Relaxed structures: R-3m MgB9N(0001) on F-43m CdTe(111)B

3 cells of MgB9N(0001) on 4 of CdTe(111)B, with [1-100] along [10-1]; the film is strained by −2.7% and −2.7% in the plane and +1.6% along its normal. The learned potential PET-MAD placed the film on the substrate, for up to three pairs of terminations. DFT then relaxed up to 6 Å on each side of the interface, with the rest of the substrate held and the rest of the film rigid, and the same atoms of each slab alone.

The strained slab of R-3m MgB9N(0001) alone (162 B, 18 Mg and 18 N atoms), relaxed in r2SCAN+rVV10:
198
Lattice="9.2304 0 0 4.6152 7.9938 0 0 0 32" pbc="T T F"
B 8.145 5.955 6.349
B 5.059 4.293 6.533
Mg 5.29 6.942 6.537
B 8.173 0.782 6.625
B 9.612 1.502 6.633
Mg 5.965 2.051 6.577
B 8.278 2.394 6.633
Mg 10.182 3.889 6.572
B 3.777 3.373 6.723
B 3.696 5.046 6.75
B 9.481 6.482 6.879
B 7.938 7.374 6.891
B 3.034 2.395 7.836
B 7.674 3.414 7.835
B 12.203 7.758 7.823
B 3.028 0.64 7.903
B 1.531 1.539 7.85
B 6.153 4.29 7.862
B 7.679 5.185 7.909
B 12.225 6.018 7.874
B 10.705 6.867 7.901
N 5.609 1.583 8.576
N 10.224 4.224 8.612
N 5.583 6.907 8.6
B 1.698 0.151 8.942
B 6.303 0.319 8.907
B 4.172 1.553 8.909
B 6.331 2.837 8.923
B 1.716 2.969 8.919
B 8.787 4.252 8.936
B 6.319 5.675 8.932
B 4.142 6.903 8.92
B 10.939 5.47 8.95
B 7.939 0.327 9.532
B 3.347 2.979 9.544
B 3.344 0.153 9.593
B 10.12 1.568 9.553
B 7.961 2.829 9.551
B 5.51 4.245 9.558
B 3.339 5.48 9.569
B 7.958 5.663 9.59
B 10.117 6.899 9.592
N 8.671 1.572 9.893
N 4.065 4.23 9.906
N 8.679 6.904 9.952
B 2.022 0.704 10.608
B 3.536 1.578 10.597
B 2.024 2.44 10.594
B 6.641 3.37 10.598
B 8.144 4.238 10.601
B 6.633 5.108 10.6
B 11.257 6.033 10.614
B 12.761 6.908 10.591
B 11.249 7.775 10.595
B 6.093 0.71 11.885
B 4.614 1.583 11.882
B 6.106 2.431 11.895
B 10.708 3.375 11.885
B 9.229 4.247 11.882
B 10.722 5.095 11.895
B 6.093 6.04 11.885
B 4.614 6.912 11.882
B 6.106 7.76 11.895
Mg 8.678 1.572 11.989
Mg 4.062 4.237 11.989
Mg 8.678 6.901 11.989
Mg 2.526 1.574 13.245
Mg 7.142 4.238 13.245
Mg 11.757 6.903 13.245
B 5.098 0.713 13.343
B 6.595 1.564 13.347
B 5.109 2.43 13.348
B 9.713 3.378 13.343
B 11.21 4.229 13.347
B 9.724 5.095 13.348
B 5.098 6.042 13.343
B 6.595 6.894 13.347
B 5.109 7.76 13.348
B 9.184 0.699 14.642
B 7.669 1.567 14.642
B 9.178 2.445 14.638
B 4.569 3.364 14.642
B 3.054 4.232 14.642
B 4.563 5.109 14.638
B 9.184 6.028 14.642
B 7.669 6.896 14.642
B 9.178 7.774 14.638
N 2.524 1.571 15.314
N 7.139 4.236 15.314
N 11.755 6.901 15.314
B 7.864 0.15 15.676
B 3.24 0.323 15.672
B 1.085 1.576 15.673
B 3.249 2.815 15.676
B 7.855 2.988 15.672
B 5.701 4.24 15.673
B 7.864 5.479 15.676
B 12.47 5.652 15.672
B 10.316 6.905 15.673
B 0.271 0.155 16.321
B 4.878 0.329 16.316
B 7.042 1.567 16.32
B 4.886 2.82 16.321
B 9.493 2.994 16.316
B 11.657 4.232 16.32
B 9.501 5.485 16.321
B 4.878 5.658 16.316
B 7.042 6.896 16.32
N 5.602 1.572 16.677
N 10.217 4.236 16.677
N 5.602 6.901 16.677
B 8.171 2.445 17.35
B 3.556 5.11 17.35
B 8.171 7.774 17.35
B 8.179 0.698 17.356
B 9.688 1.578 17.35
B 3.564 3.363 17.356
B 5.073 4.243 17.35
B 8.179 6.027 17.356
B 9.688 6.907 17.35
B 3.016 0.71 18.645
B 1.537 1.583 18.642
B 7.631 3.375 18.645
B 6.152 4.247 18.642
B 12.246 6.04 18.645
B 10.767 6.912 18.642
Mg 5.601 1.572 18.749
B 3.03 2.431 18.655
Mg 10.216 4.237 18.749
B 7.645 5.095 18.655
Mg 5.601 6.901 18.749
B 12.26 7.76 18.655
Mg 8.68 1.574 20.005
Mg 4.065 4.238 20.005
Mg 8.68 6.903 20.005
B 2.021 0.713 20.103
B 3.518 1.564 20.107
B 2.032 2.43 20.108
B 6.637 3.378 20.103
B 8.133 4.229 20.107
B 6.647 5.095 20.108
B 11.252 6.042 20.103
B 12.748 6.894 20.107
B 11.263 7.76 20.108
B 6.105 0.699 21.395
B 4.595 1.568 21.394
B 6.102 2.441 21.391
B 10.72 3.364 21.395
B 9.21 4.233 21.394
B 10.717 5.106 21.391
B 6.105 6.029 21.395
B 4.595 6.897 21.394
B 6.102 7.77 21.391
N 8.678 1.569 22.085
N 4.063 4.234 22.085
N 8.678 6.898 22.085
B 4.785 0.152 22.443
B 9.398 0.319 22.442
B 7.236 1.569 22.443
B 9.4 2.817 22.443
B 4.782 2.984 22.442
B 2.621 4.234 22.443
B 4.785 5.481 22.443
B 9.398 5.649 22.442
B 7.236 6.899 22.443
B 6.416 0.157 23.066
B 1.8 0.318 23.063
B 3.972 1.568 23.065
B 1.801 2.822 23.066
B 6.416 2.982 23.063
B 8.587 4.232 23.065
B 6.416 5.486 23.066
B 11.031 5.647 23.063
B 13.202 6.897 23.065
N 2.525 1.569 23.365
N 7.14 4.233 23.365
N 11.756 6.898 23.365
B 5.105 0.707 24.146
B 6.593 1.57 24.142
B 5.101 2.432 24.144
B 9.72 3.371 24.146
B 11.208 4.235 24.142
B 9.716 5.097 24.144
B 5.105 6.036 24.146
B 6.593 6.899 24.142
B 5.101 7.761 24.144
B 9.132 0.776 25.329
B 7.749 1.58 25.341
B 9.136 2.373 25.345
B 4.516 3.441 25.329
B 3.134 4.244 25.341
B 4.52 5.038 25.345
B 9.132 6.105 25.329
B 7.749 6.909 25.341
B 9.136 7.702 25.345
Mg 2.52 1.564 25.442
Mg 7.135 4.229 25.442
Mg 11.75 6.893 25.442

The interface (162 B, 24 Cd, 18 Mg, 18 N and 24 Te atoms), relaxed in r2SCAN+rVV10:
246
Lattice="9.2304 0 0 4.6152 7.9938 0 0 0 53.76" pbc="T T F"
Te 6.928 1.641 6.646
Cd 11.536 4.221 6.623
Te 4.873 5.19 6.641
Te 8.969 5.186 6.636
Cd 9.428 7.893 6.622
Cd 13.668 7.9 6.622
Te 2.317 1.34 6.671
Cd 2.31 1.333 9.515
Cd 6.924 1.347 9.469
Cd 4.63 5.322 9.466
Cd 9.219 5.322 9.463
Te 4.615 2.665 10.438
Te 9.23 2.665 10.438
Te 6.923 6.662 10.438
Te 11.538 6.662 10.438
Cd 4.615 2.665 13.264
Cd 9.23 2.665 13.264
Cd 6.923 6.662 13.264
Cd 11.538 6.662 13.264
Te 0 0 14.206
Te 4.615 0 14.206
Te 2.308 3.997 14.206
Te 6.923 3.997 14.206
Cd 0 0 17.032
Cd 4.615 0 17.032
Cd 2.308 3.997 17.032
Cd 6.923 3.997 17.032
Te 2.308 1.332 17.974
Te 6.923 1.332 17.974
Te 4.615 5.329 17.974
Te 9.23 5.329 17.974
Cd 2.308 1.332 20.8
Cd 6.923 1.332 20.8
Cd 4.615 5.329 20.8
Cd 9.23 5.329 20.8
Te 9.271 2.634 21.694
Te 4.571 2.655 21.678
Te 6.931 6.733 21.707
Te 11.523 6.649 21.878
Te 7.054 4.12 24.347
Cd 4.547 2.74 24.494
Cd 9.347 2.506 24.561
Cd 7.065 7.032 24.563
Cd 11.52 6.645 24.748
Te 4.619 7.952 25.706
Te 4.715 0.248 25.827
Te 11.443 3.915 25.841
Cd 6.312 4.597 26.882
B 7.491 2.87 28.215
B 7.505 6.198 28.243
Mg 4.875 2.147 28.312
B 2.997 3.719 28.349
B 4.494 4.534 28.31
Mg 9.694 4.626 28.341
Mg 5.057 6.868 28.357
B 3.127 5.356 28.601
B 8.887 6.924 28.589
B 7.302 1.395 28.695
B 8.836 2.259 28.696
B 7.361 7.722 28.67
B 2.385 2.741 29.611
B 6.986 0.134 29.701
B 2.355 0.982 29.674
B 10.076 1.899 29.704
B 5.481 4.54 29.736
B 11.64 6.379 29.679
B 10.096 7.205 29.686
B 7.034 3.655 29.773
B 7.027 5.426 29.754
N 4.954 1.891 30.398
N 9.588 4.558 30.425
N 4.956 7.215 30.425
B 5.662 0.643 30.746
B 3.51 1.884 30.717
B 10.306 3.309 30.744
B 1.044 0.472 30.755
B 5.68 3.13 30.776
B 8.154 4.556 30.783
B 10.304 5.808 30.756
B 5.681 5.968 30.776
B 12.751 7.244 30.751
B 2.696 0.475 31.387
B 7.31 0.652 31.408
B 9.479 1.893 31.41
B 7.322 3.141 31.429
B 2.707 3.31 31.354
B 4.868 4.551 31.409
B 11.94 5.813 31.382
B 7.32 5.97 31.415
B 9.476 7.221 31.397
N 3.419 4.558 31.739
N 8.04 1.891 31.773
N 8.037 7.225 31.756
B 5.991 0.104 32.428
B 1.387 1.023 32.43
B 2.897 1.9 32.409
B 10.616 2.768 32.419
B 7.504 4.561 32.449
B 5.997 5.423 32.446
B 10.613 6.352 32.426
B 12.121 7.23 32.427
B 5.999 3.688 32.45
B 0.85 0.089 33.73
B 5.452 1.034 33.719
B 3.973 1.906 33.717
B 5.466 2.754 33.73
B 10.067 3.698 33.719
B 8.588 4.571 33.717
B 10.081 5.419 33.73
B 5.452 6.363 33.719
B 13.203 7.235 33.717
Mg 8.037 1.895 33.823
Mg 3.421 4.56 33.823
Mg 8.037 7.225 33.823
Mg 1.886 1.897 35.079
Mg 6.501 4.562 35.079
Mg 11.116 7.226 35.079
B 9.083 0.089 35.182
B 4.457 1.037 35.177
B 5.954 1.888 35.182
B 4.468 2.754 35.182
B 9.072 3.701 35.177
B 10.569 4.552 35.182
B 9.083 5.419 35.182
B 4.457 6.366 35.177
B 5.954 7.217 35.182
B 3.922 0.103 36.472
B 8.543 1.022 36.476
B 7.028 1.891 36.477
B 8.537 2.768 36.472
B 3.928 3.687 36.476
B 11.643 4.555 36.477
B 3.922 5.433 36.472
B 8.543 6.352 36.476
B 7.028 7.22 36.477
N 1.883 1.895 37.149
N 6.499 4.559 37.149
N 11.114 7.224 37.149
B 7.223 0.474 37.511
B 2.599 0.646 37.506
B 9.675 1.899 37.507
B 2.608 3.138 37.511
B 7.214 3.311 37.506
B 5.06 4.564 37.507
B 7.223 5.803 37.511
B 11.829 5.976 37.506
B 9.675 7.228 37.507
B 8.86 0.479 38.155
B 4.237 0.652 38.151
B 6.401 1.891 38.155
B 4.245 3.143 38.155
B 8.852 3.317 38.151
B 11.016 4.555 38.155
B 8.86 5.808 38.155
B 4.237 5.982 38.151
B 6.401 7.22 38.155
N 4.961 1.895 38.511
N 9.576 4.56 38.511
N 4.961 7.224 38.511
B 2.915 0.104 39.185
B 7.539 1.022 39.191
B 9.048 1.902 39.185
B 7.53 2.769 39.185
B 2.923 3.686 39.191
B 4.432 4.566 39.185
B 12.146 5.433 39.185
B 7.539 6.351 39.191
B 9.048 7.231 39.185
B 7.004 0.089 40.49
B 2.375 1.034 40.479
B 10.126 1.906 40.477
B 2.389 2.754 40.49
B 6.99 3.698 40.479
B 5.511 4.571 40.477
B 7.004 5.419 40.49
B 11.605 6.363 40.479
B 10.126 7.235 40.477
Mg 4.96 1.895 40.583
Mg 9.575 4.56 40.583
Mg 4.96 7.225 40.583
Mg 8.039 1.897 41.839
Mg 3.424 4.562 41.839
Mg 8.039 7.226 41.839
B 6.007 0.089 41.942
B 1.38 1.037 41.938
B 2.877 1.888 41.942
B 10.622 2.754 41.942
B 5.996 3.701 41.938
B 7.492 4.552 41.942
B 6.006 5.419 41.942
B 10.611 6.366 41.938
B 12.107 7.217 41.942
B 0.846 0.1 43.226
B 5.464 1.023 43.23
B 3.954 1.891 43.229
B 5.461 2.765 43.226
B 10.079 3.687 43.23
B 8.57 4.556 43.229
B 10.076 5.429 43.226
B 5.464 6.352 43.23
B 13.185 7.221 43.229
N 8.037 1.892 43.919
N 3.422 4.557 43.919
N 8.037 7.222 43.919
B 4.144 0.476 44.278
B 8.757 0.643 44.276
B 6.595 1.893 44.277
B 8.759 3.14 44.278
B 4.142 3.308 44.276
B 11.21 4.557 44.277
B 4.144 5.805 44.278
B 8.757 5.972 44.276
B 6.595 7.222 44.277
B 5.775 0.481 44.901
B 1.16 0.641 44.898
B 3.331 1.891 44.9
B 10.39 3.145 44.901
B 5.775 3.306 44.898
B 7.946 4.556 44.9
B 5.775 5.81 44.901
B 10.39 5.97 44.898
B 12.561 7.221 44.9
N 1.884 1.892 45.199
N 6.5 4.557 45.199
N 11.115 7.221 45.199
B 9.075 0.091 45.979
B 4.464 1.03 45.98
B 5.952 1.894 45.976
B 4.46 2.756 45.979
B 9.079 3.695 45.98
B 10.567 4.558 45.976
B 9.075 5.42 45.979
B 4.464 6.359 45.98
B 5.952 7.223 45.976
B 3.88 0.032 47.179
B 8.491 1.099 47.164
B 7.108 1.903 47.176
B 8.495 2.696 47.179
B 3.876 3.764 47.164
B 11.724 4.568 47.176
B 3.88 5.361 47.179
B 8.491 6.429 47.164
B 7.108 7.232 47.176
Mg 1.879 1.887 47.277
Mg 6.494 4.552 47.277
Mg 11.109 7.217 47.277
